Relaxed point defects in Y5ScN6 (C2/m)

Each is one defect in a periodic cell, named by the atoms that it adds and removes. Nearby atoms may have rearranged, and its site needn't be the most stable one. Unless it was free, the lattice is the bulk crystal's, which may come from another functional.

Mo in place of one Y atom (MoN30Sc5Y24, charge +1), loosely relaxed in HSE06:
60
Lattice="-7.896 0 5.5821 6.912 5.1297 5.5807 -6.912 5.1297 -5.5807" pbc="T T T"
Sc -4.932 5.168 -2.781
N -3.984 3.408 -1.428
N -6.891 5.107 -1.405
N -4.009 6.788 -1.45
Y 0.012 0.033 0.03
Y -2.967 1.705 0.016
Y -5.928 3.457 0
Mo -0.192 3.575 -0.012
Y -8.892 5.138 -0.014
Y -2.93 5.119 0.006
Y -5.927 6.804 0.014
Y -0.013 6.845 -0.004
Y -2.972 8.566 -0.02
N 0.783 4.878 1.185
N -1.903 3.475 1.345
N -4.9 1.673 1.421
N -7.887 3.429 1.447
N -5.016 5.131 1.409
N -7.904 6.82 1.399
N -1.97 6.805 1.396
N 0.988 8.542 1.392
N -4.933 8.597 1.401
N 1.039 1.592 1.504
N -10.89 5.111 1.459
Sc -3.945 0.014 2.787
Y -0.958 1.715 2.752
Y -6.9 1.751 2.809
Y -9.872 3.434 2.781
Y -3.937 3.42 2.77
Y 1.921 3.359 2.766
Sc -6.871 5.082 2.808
Sc -1.029 5.128 2.823
Y -9.872 6.798 2.791
Y -3.952 6.855 2.776
Y 2.005 6.885 2.82
Y -0.992 8.542 2.791
Y -6.94 8.552 2.779
N -5.927 3.505 4.104
N -0.043 3.491 4.122
N -2.914 5.118 4.123
N 3.03 5.143 4.115
N -0.041 6.752 4.107
N -8.926 8.595 4.148
N -5.912 0.025 4.19
N -3.001 1.667 4.167
N -8.832 5.061 4.246
N -5.958 6.789 4.175
N -3.01 8.592 4.154
N -8.691 2.066 4.497
Y -1.978 3.396 5.548
Y -4.995 5.097 5.517
Y -5.002 1.72 5.567
Y 0.979 5.123 5.573
Y -1.989 6.807 5.594
Y -4.949 8.572 5.567
N -3.942 3.473 7.011
N -1.064 5.145 7.022
N 4.888 5.144 6.978
N -3.927 6.762 7.032
Sc -3.078 4.979 8.233

Mn in place of one Sc atom (MnN30Sc4Y25, charge +4), relaxed in r2SCAN:
60
Lattice="-7.896 0 5.5821 6.912 5.1297 5.5807 -6.912 5.1297 -5.5807" pbc="T T T"
Sc -4.956 5.127 -2.862
N -3.926 3.452 -1.362
N -6.882 5.133 -1.435
N -3.927 6.809 -1.365
Y -3.008 1.624 -0.093
Y -3.022 5.126 -0.086
Y -3.007 8.63 -0.093
Y -5.923 3.437 -0.012
Y -8.911 5.125 0.004
Y -5.925 6.814 -0.016
N 1.086 5.137 1.32
N -2.012 0.005 1.42
N -4.863 1.683 1.432
N 1.022 1.678 1.449
N -7.871 3.47 1.416
N -10.929 5.131 1.426
N -4.973 5.132 1.434
N -7.874 6.792 1.411
N -4.861 8.587 1.437
N 1.017 8.586 1.455
N -1.804 3.76 1.673
N -1.808 6.502 1.668
Sc -6.933 5.126 2.747
Mn -1.433 5.136 2.663
Y -6.941 1.683 2.791
Y -0.978 1.676 2.82
Y -9.891 3.406 2.785
Y -4.042 3.352 2.778
Y 1.901 3.425 2.76
Y -9.889 6.844 2.787
Y 1.91 6.829 2.758
Y -4.045 6.895 2.775
Y -6.946 8.569 2.79
Y -0.979 8.584 2.822
N -2.622 5.134 3.902
N -5.865 0 4.145
N -8.872 1.737 4.231
N -2.969 1.72 4.166
N 0.028 3.376 4.242
N -5.917 3.464 4.155
N -8.842 5.133 4.198
N 3.017 5.129 4.162
N -5.915 6.793 4.158
N 0.022 6.895 4.238
N -8.874 8.534 4.227
N -2.976 8.542 4.163
Y -7.86 3.446 5.53
Y 0.914 5.125 5.532
Y -7.861 6.806 5.524
Y -4.942 1.675 5.571
Y -1.947 3.362 5.596
Y -4.985 5.123 5.604
Y 6.878 5.128 5.567
Y -1.947 6.892 5.599
Y -4.943 8.579 5.57
N -3.873 3.503 7.001
N -1.028 5.131 6.969
N -3.877 6.765 6.996
Sc -3.011 5.123 8.255
Sc 2.94 5.124 8.324

Mn in place of one Sc atom (MnN30Sc4Y25, charge +2, atomic moments summing to 2.2 μB), loosely relaxed in r2SCAN:
60
Lattice="-7.896 0 5.5821 6.912 5.1297 5.5807 -6.912 5.1297 -5.5807" pbc="T T T"
Sc -4.962 5.123 -2.845
N -3.936 3.445 -1.393
N -6.861 5.13 -1.436
N -3.931 6.827 -1.383
Y -2.999 1.653 -0.066
Y -2.997 8.596 -0.056
Y -5.927 3.438 -0.011
Y -8.895 5.128 -0.005
Y -3.002 5.125 -0.045
Y -5.928 6.816 -0.017
N 1.05 5.137 1.347
N -2.01 0.011 1.424
N -4.877 1.669 1.44
N 1.02 1.67 1.445
N -7.86 3.473 1.43
N -10.905 5.13 1.426
N -4.975 5.129 1.423
N -7.86 6.781 1.434
N -4.879 8.605 1.439
N 1.025 8.599 1.45
N -1.866 3.655 1.568
N -1.885 6.623 1.561
Mn -1.298 5.141 2.681
Y -6.932 1.699 2.788
Y -0.99 1.71 2.803
Y -9.887 3.403 2.786
Y -3.993 3.391 2.779
Y 1.918 3.419 2.769
Sc -6.949 5.127 2.763
Y -9.888 6.841 2.784
Y 1.927 6.827 2.767
Y -3.994 6.862 2.782
Y -6.932 8.547 2.787
Y -0.991 8.546 2.798
N -2.739 5.14 3.989
N -8.874 1.712 4.216
N -2.963 1.695 4.174
N 0.026 3.39 4.227
N -5.914 3.455 4.174
N -8.826 5.131 4.164
N 3.016 5.131 4.165
N -5.916 6.805 4.174
N 0.025 6.876 4.215
N -8.884 8.559 4.202
N -2.972 8.58 4.166
Y 0.938 5.121 5.547
Y -4.943 1.682 5.567
Y -7.899 3.447 5.565
Y -1.961 3.411 5.556
Y -4.979 5.124 5.581
Y 6.89 5.121 5.572
Y -7.898 6.8 5.565
Y -1.961 6.839 5.555
Y -4.946 8.571 5.566
N -3.879 3.495 7.006
N -1.032 5.129 6.988
N -3.879 6.772 6.998
Sc -2.994 5.118 8.286
Sc 2.95 5.123 8.338
N 1.042 5.129 9.729

Mn in place of one Sc atom (MnN30Sc4Y25, atomic moments summing to 3.9 μB), loosely relaxed in r2SCAN:
60
Lattice="-7.896 0 5.5821 6.912 5.1297 5.5807 -6.912 5.1297 -5.5807" pbc="T T T"
Sc -4.96 5.124 -2.818
N -3.96 3.447 -1.396
N -6.856 5.117 -1.424
N -3.952 6.811 -1.403
Y -2.984 1.675 -0.043
Y -5.926 3.431 -0.009
Y -8.896 5.125 -0.014
Y -2.97 5.143 -0.009
Y -5.924 6.808 -0.009
Y -2.969 8.556 -0.018
N -2.016 0.028 1.421
N -4.89 1.67 1.427
N 1.024 1.663 1.439
N -7.862 3.473 1.431
N -10.907 5.13 1.421
N -4.971 5.114 1.426
N 0.99 5.13 1.387
N -7.858 6.774 1.441
N -1.962 6.829 1.397
N -4.896 8.607 1.44
N 1.028 8.601 1.442
N -1.873 3.588 1.524
Mn -1.02 5.127 2.691
Y -6.917 1.712 2.78
Y -0.981 1.715 2.801
Y -9.884 3.409 2.783
Y -3.95 3.434 2.8
Y 1.957 3.419 2.771
Sc -6.938 5.126 2.767
Y -9.882 6.839 2.776
Y -3.947 6.83 2.783
Y 1.955 6.817 2.759
Y -6.914 8.539 2.781
Y -1.003 8.533 2.77
N -0.027 6.781 4.137
N -5.867 0.004 4.155
N -8.89 1.693 4.194
N -2.966 1.686 4.172
N -5.936 3.443 4.173
N 0.03 3.393 4.217
N -8.83 5.129 4.167
N -2.972 5.132 4.201
N 3.016 5.142 4.163
N -5.939 6.819 4.169
N -8.895 8.592 4.165
N -2.968 8.576 4.166
Y -1.973 3.438 5.546
Y -1.987 6.803 5.548
Y -4.94 1.686 5.562
Y -7.889 3.445 5.568
Y -4.942 5.128 5.559
Y 0.962 5.111 5.557
Y -7.904 6.821 5.565
Y -4.942 8.563 5.561
N -3.9 3.476 7.026
N -1.028 5.134 6.996
N -3.908 6.792 7.014
Sc -2.985 5.116 8.329
Sc 2.943 5.126 8.332
Y -0.995 5.129 11.148

Mn in place of one Sc atom (MnN30Sc4Y25, charge +1, atomic moments summing to 3 μB), loosely relaxed in r2SCAN:
60
Lattice="-7.896 0 5.5821 6.912 5.1297 5.5807 -6.912 5.1297 -5.5807" pbc="T T T"
Sc -4.976 5.123 -2.843
N -3.937 3.439 -1.385
N -12.785 5.129 -1.423
N -6.865 5.132 -1.43
N -3.937 6.826 -1.382
Y -2.996 1.663 -0.059
Y -3 8.592 -0.062
Y -5.932 3.433 -0.025
Y -8.903 5.124 -0.015
Y -2.993 5.129 -0.031
Y -5.932 6.817 -0.019
N -4.876 1.659 1.438
N 1.027 1.67 1.446
N -7.856 3.478 1.443
N -10.911 5.133 1.423
N -4.977 5.129 1.425
N 1.043 5.132 1.356
N -7.859 6.788 1.436
N -4.873 8.605 1.442
N 1.027 8.601 1.446
N -1.871 3.635 1.554
N -1.871 6.634 1.55
Sc -6.941 5.124 2.743
Mn -1.254 5.13 2.698
Y -6.928 1.705 2.787
Y -0.995 1.716 2.795
Y -9.891 3.412 2.78
Y -3.978 3.398 2.772
Y 1.92 3.427 2.775
Y -9.887 6.84 2.785
Y 1.923 6.833 2.772
Y -3.978 6.851 2.771
Y -6.932 8.545 2.781
Y -0.993 8.533 2.799
N -2.752 5.13 4.014
N -8.883 1.713 4.211
N -2.964 1.694 4.189
N 0.014 3.407 4.209
N -5.912 3.455 4.177
N -8.831 5.13 4.167
N 3.018 5.135 4.167
N -5.909 6.81 4.182
N 0.016 6.851 4.214
N -8.883 8.557 4.207
N -2.965 8.567 4.184
Y -1.963 3.417 5.547
Y 0.938 5.126 5.539
Y -1.963 6.837 5.547
Y -4.945 1.692 5.559
Y -7.9 3.447 5.566
Y -4.974 5.129 5.58
Y 6.887 5.133 5.57
Y -7.903 6.805 5.566
Y -4.941 8.561 5.561
N -3.886 3.494 7.011
N -1.025 5.133 6.999
N 4.901 5.13 7
N -3.887 6.771 7.005
Sc -2.994 5.126 8.282
Sc 2.936 5.127 8.323

Mn in place of one Sc atom (MnN30Sc4Y25, charge +3, atomic moments summing to 1.4 μB), loosely relaxed in r2SCAN:
60
Lattice="-7.896 0 5.5821 6.912 5.1297 5.5807 -6.912 5.1297 -5.5807" pbc="T T T"
Sc -4.958 5.125 -2.839
N -3.929 3.447 -1.381
N -6.864 5.134 -1.431
N -3.93 6.817 -1.379
Y -2.996 1.645 -0.06
Y -3 8.603 -0.063
Y -5.929 3.429 -0.017
Y -8.909 5.124 -0.012
Y -3.002 5.124 -0.048
Y -5.931 6.822 -0.02
N 1.07 5.135 1.339
N -2.012 0.002 1.423
N -4.876 1.676 1.441
N 1.027 1.664 1.445
N -7.862 3.482 1.428
N -10.914 5.136 1.425
N -4.981 5.134 1.423
N -7.862 6.783 1.427
N -4.871 8.605 1.44
N 1.026 8.596 1.447
N -1.862 3.67 1.59
N -1.863 6.598 1.587
Mn -1.345 5.131 2.663
Y -6.933 1.695 2.79
Y -0.993 1.703 2.801
Y -9.887 3.405 2.781
Y -4 3.382 2.779
Y 1.912 3.421 2.766
Sc -6.942 5.123 2.76
Y -9.888 6.842 2.783
Y 1.923 6.824 2.762
Y -4.008 6.859 2.771
Y -6.935 8.545 2.783
Y -0.991 8.556 2.801
N -2.724 5.141 3.975
N -5.871 0.002 4.152
N -8.876 1.726 4.216
N -2.969 1.705 4.18
N 0.025 3.396 4.229
N -5.916 3.467 4.171
N -8.826 5.133 4.171
N 3.022 5.132 4.167
N -5.912 6.808 4.173
N 0.028 6.887 4.231
N -8.878 8.557 4.206
N -2.976 8.574 4.169
Y 0.938 5.117 5.543
Y -4.948 1.678 5.566
Y -7.883 3.447 5.565
Y -1.957 3.403 5.557
Y -4.974 5.122 5.582
Y 6.881 5.128 5.575
Y -7.887 6.791 5.563
Y -1.962 6.843 5.555
Y -4.947 8.568 5.565
N -3.875 3.496 7.001
N -1.028 5.138 6.991
N -3.875 6.778 7
Sc -2.994 5.109 8.28
Sc 2.943 5.119 8.334

Mn in place of one Sc atom (MnN30Sc4Y25, charge +4), loosely relaxed in HSE06:
60
Lattice="-7.896 0 5.5821 6.912 5.1297 5.5807 -6.912 5.1297 -5.5807" pbc="T T T"
Sc -4.959 5.128 -2.864
N -3.927 3.45 -1.363
N -6.881 5.13 -1.437
N -3.924 6.807 -1.364
Y -3.021 1.61 -0.107
Y -3.026 5.124 -0.095
Y -3.019 8.644 -0.109
Y -5.92 3.441 -0.005
Y -8.906 5.128 0.013
Y -5.919 6.81 -0.01
N 1.089 5.135 1.312
N -4.865 1.687 1.431
N 1.018 1.682 1.447
N -7.872 3.47 1.416
N -10.933 5.131 1.425
N -4.957 5.128 1.435
N -7.872 6.79 1.414
N -4.858 8.582 1.436
N 1.015 8.583 1.452
N -1.794 3.786 1.693
N -1.806 6.482 1.689
Sc -6.928 5.127 2.75
Mn -1.455 5.141 2.661
Y 1.903 6.83 2.749
Y -6.94 1.683 2.798
Y -0.971 1.667 2.827
Y -4.049 3.342 2.78
Y -9.889 3.405 2.789
Y 1.896 3.424 2.756
Y -9.888 6.844 2.79
Y -4.055 6.912 2.782
Y -6.94 8.569 2.793
Y -0.97 8.595 2.827
N -2.604 5.136 3.884
N -8.878 1.737 4.231
N -2.966 1.72 4.163
N 0.028 3.365 4.247
N -5.913 3.469 4.152
N -8.842 5.131 4.2
N 3.004 5.13 4.156
N -5.914 6.791 4.159
N 0.016 6.894 4.236
N -8.877 8.533 4.226
N -2.972 8.544 4.162
Y -7.852 3.446 5.52
Y 0.907 5.119 5.529
Y -7.852 6.805 5.517
Y -4.94 1.672 5.57
Y -1.94 3.348 5.606
Y -4.995 5.125 5.617
Y 6.879 5.128 5.569
Y -1.943 6.906 5.61
Y -4.939 8.583 5.568
N -3.874 3.501 6.997
N -1.029 5.131 6.97
N 4.894 5.134 6.994
N -3.879 6.765 6.994
Sc -3.01 5.124 8.245
Sc 2.946 5.125 8.324
N 1.042 5.131 9.724

Mn in place of one Sc atom (MnN30Sc4Y25, charge +2, atomic moments summing to 2.3 μB), loosely relaxed in HSE06:
60
Lattice="-7.896 0 5.5821 6.912 5.1297 5.5807 -6.912 5.1297 -5.5807" pbc="T T T"
Sc -4.969 5.123 -2.847
N -3.941 3.443 -1.385
N -12.778 5.13 -1.425
N -6.87 5.126 -1.428
N -3.936 6.83 -1.378
Y -2.996 1.653 -0.067
Y -2.992 5.127 -0.055
Y -2.997 8.594 -0.068
Y -5.924 3.444 0
Y -8.903 5.132 0.002
Y -5.934 6.818 -0.017
N -2.008 0.005 1.425
N -4.874 1.673 1.433
N 1.025 1.672 1.448
N -7.862 3.466 1.423
N -10.915 5.13 1.425
N -4.981 5.121 1.403
N 1.042 5.138 1.357
N -7.862 6.788 1.431
N -4.879 8.601 1.426
N -1.881 3.629 1.545
N 1.024 8.597 1.451
N -1.88 6.622 1.563
Mn -1.279 5.115 2.678
Y -6.93 1.701 2.793
Y -0.989 1.708 2.797
Y -9.887 3.412 2.783
Y -3.989 3.386 2.781
Y 1.92 3.424 2.768
Sc -6.943 5.131 2.767
Y -9.892 6.843 2.78
Y 1.941 6.832 2.761
Y -3.988 6.857 2.779
Y -6.931 8.545 2.794
Y -0.993 8.556 2.793
N -2.736 5.139 3.993
N -8.877 1.718 4.214
N -2.967 1.696 4.17
N 0.021 3.41 4.214
N -5.911 3.46 4.174
N -8.823 5.132 4.164
N 3.021 5.136 4.175
N -5.916 6.798 4.169
N 0.027 6.886 4.229
N -8.883 8.559 4.204
N -2.976 8.571 4.167
Y -4.944 1.685 5.569
Y -7.893 3.444 5.557
Y -1.959 3.41 5.56
Y -4.992 5.123 5.589
Y 0.946 5.113 5.56
Y 6.888 5.127 5.566
Y -7.895 6.799 5.565
Y -1.972 6.843 5.579
Y -4.95 8.572 5.564
N -3.878 3.5 7.005
N -1.022 5.131 6.989
N -3.883 6.774 7.003
Sc -2.989 5.115 8.283
Sc 2.947 5.119 8.341

Mn in place of one Sc atom (MnN30Sc4Y25, charge +1, atomic moments summing to 3.1 μB), loosely relaxed in HSE06:
60
Lattice="-7.896 0 5.5821 6.912 5.1297 5.5807 -6.912 5.1297 -5.5807" pbc="T T T"
Sc -4.97 5.125 -2.845
N -3.937 3.436 -1.385
N -12.78 5.132 -1.422
N -6.86 5.132 -1.429
N -3.936 6.832 -1.38
Y -2.999 1.657 -0.06
Y -2.999 8.595 -0.061
Y -5.932 3.44 -0.018
Y -8.904 5.127 -0.013
Y -2.995 5.127 -0.035
Y -5.932 6.81 -0.016
N -2.009 0.004 1.418
N -4.874 1.66 1.438
N 1.028 1.669 1.448
N -7.855 3.479 1.44
N -10.908 5.132 1.425
N -4.977 5.131 1.421
N 1.041 5.133 1.356
N -7.856 6.788 1.436
N -4.872 8.602 1.437
N -1.885 3.625 1.547
N -1.883 6.643 1.543
N 1.029 8.6 1.454
Sc -6.937 5.123 2.746
Mn -1.238 5.129 2.708
Y -6.928 1.706 2.784
Y -0.992 1.711 2.796
Y -9.887 3.411 2.778
Y -3.987 3.4 2.775
Y 1.924 3.422 2.767
Y -9.888 6.841 2.779
Y 1.927 6.832 2.768
Y -3.988 6.85 2.773
Y -6.93 8.545 2.784
Y -0.994 8.539 2.796
N -2.771 5.131 4.027
N -8.879 1.714 4.213
N -2.96 1.697 4.185
N 0.017 3.41 4.211
N -5.915 3.454 4.18
N -8.83 5.133 4.172
N 3.016 5.133 4.175
N -5.913 6.811 4.184
N 0.016 6.858 4.215
N -8.88 8.555 4.207
N -2.962 8.567 4.183
Y 0.935 5.129 5.545
Y -4.943 1.683 5.559
Y -1.963 3.413 5.55
Y -7.899 3.45 5.561
Y -4.983 5.128 5.58
Y 6.886 5.126 5.564
Y -7.901 6.799 5.563
Y -1.964 6.838 5.55
Y -4.944 8.568 5.558
N -3.882 3.498 7.008
N -1.024 5.133 6.995
N -3.884 6.768 7.005
Sc -2.991 5.125 8.278
Sc 2.939 5.126 8.318

Mn in place of one Sc atom (MnN30Sc4Y25, atomic moments summing to 3.9 μB), loosely relaxed in HSE06:
60
Lattice="-7.896 0 5.5821 6.912 5.1297 5.5807 -6.912 5.1297 -5.5807" pbc="T T T"
Sc -4.957 5.121 -2.82
N -3.954 3.446 -1.39
N -6.856 5.117 -1.422
N -3.95 6.81 -1.402
Y -2.987 1.662 -0.043
Y -5.922 3.433 -0.012
Y -8.892 5.119 -0.014
Y -2.966 5.144 -0.013
Y -5.93 6.812 -0.012
Y -2.967 8.555 -0.018
N -2.014 0.027 1.416
N -4.891 1.668 1.418
N 1.025 1.667 1.435
N -7.857 3.47 1.427
N -10.901 5.127 1.42
N -4.97 5.116 1.413
N 0.997 5.132 1.385
N -7.86 6.777 1.438
N -1.965 6.834 1.387
N -4.897 8.61 1.434
N 1.025 8.601 1.434
N -1.87 3.596 1.521
Mn -1.016 5.124 2.71
Y -6.918 1.711 2.775
Y -0.98 1.719 2.8
Y -9.881 3.406 2.784
Y -3.954 3.433 2.796
Y 1.952 3.414 2.779
Sc -6.937 5.129 2.76
Y -9.881 6.841 2.776
Y -3.95 6.832 2.781
Y 1.953 6.824 2.762
Y -6.917 8.541 2.781
Y -1.004 8.529 2.77
N -0.033 6.778 4.135
N -5.868 0.008 4.161
N -8.892 1.696 4.197
N -2.966 1.689 4.179
N -5.935 3.445 4.175
N 0.033 3.384 4.233
N -8.828 5.131 4.171
N -2.983 5.13 4.21
N 3.013 5.145 4.169
N -5.942 6.821 4.169
N -8.894 8.592 4.17
N -2.969 8.574 4.171
Y -1.977 3.438 5.547
Y -1.989 6.799 5.548
Y -4.938 1.683 5.567
Y -7.886 3.453 5.568
Y -4.944 5.127 5.567
Y 0.957 5.109 5.552
Y 6.895 5.133 5.567
Y -7.903 6.816 5.566
Y -4.943 8.566 5.56
N -3.898 3.47 7.029
N -1.028 5.133 6.987
N -3.907 6.797 7.013
Sc -2.981 5.112 8.327
Sc 2.945 5.128 8.33

Mn in place of one Sc atom (MnN30Sc4Y25, charge +3, atomic moments summing to 1.5 μB), loosely relaxed in HSE06:
60
Lattice="-7.896 0 5.5821 6.912 5.1297 5.5807 -6.912 5.1297 -5.5807" pbc="T T T"
Sc -4.965 5.12 -2.832
N -3.945 3.447 -1.39
N -12.779 5.135 -1.417
N -6.862 5.125 -1.432
N -3.934 6.826 -1.383
Y -2.999 1.65 -0.058
Y -3.004 8.595 -0.065
Y -5.924 3.45 0.004
Y -8.902 5.127 -0.013
Y -2.997 5.123 -0.048
Y -5.935 6.813 -0.018
N 1.046 5.139 1.347
N -2.006 0.001 1.418
N -4.874 1.675 1.431
N 1.025 1.672 1.439
N -7.861 3.473 1.431
N -10.912 5.136 1.426
N -4.985 5.123 1.411
N -7.859 6.79 1.437
N -4.874 8.606 1.429
N 1.023 8.594 1.44
N -1.889 3.628 1.542
N -1.873 6.613 1.568
Mn -1.29 5.104 2.668
Y -6.933 1.693 2.784
Y -0.994 1.709 2.799
Y -9.882 3.409 2.786
Y -3.99 3.376 2.776
Y 1.917 3.424 2.777
Sc -6.945 5.124 2.754
Y -9.89 6.838 2.779
Y 1.948 6.829 2.765
Y -3.989 6.855 2.774
Y -6.931 8.542 2.783
Y -0.996 8.564 2.794
N -2.728 5.146 3.991
N -8.878 1.723 4.214
N -2.967 1.702 4.181
N 0.025 3.408 4.218
N -5.916 3.474 4.179
N -8.826 5.137 4.164
N 3.021 5.136 4.171
N -5.911 6.809 4.18
N 0.035 6.898 4.239
N -8.891 8.571 4.192
N -2.975 8.573 4.167
Y -4.942 1.682 5.564
Y -7.893 3.439 5.568
Y -1.956 3.409 5.55
Y -4.986 5.116 5.579
Y 0.946 5.107 5.565
Y 6.89 5.127 5.575
Y -7.892 6.795 5.575
Y -1.974 6.845 5.572
Y -4.948 8.566 5.556
N -3.879 3.506 7.004
N -1.027 5.14 6.997
N -3.885 6.778 7.008
Sc -2.987 5.1 8.29
Sc 2.944 5.116 8.332
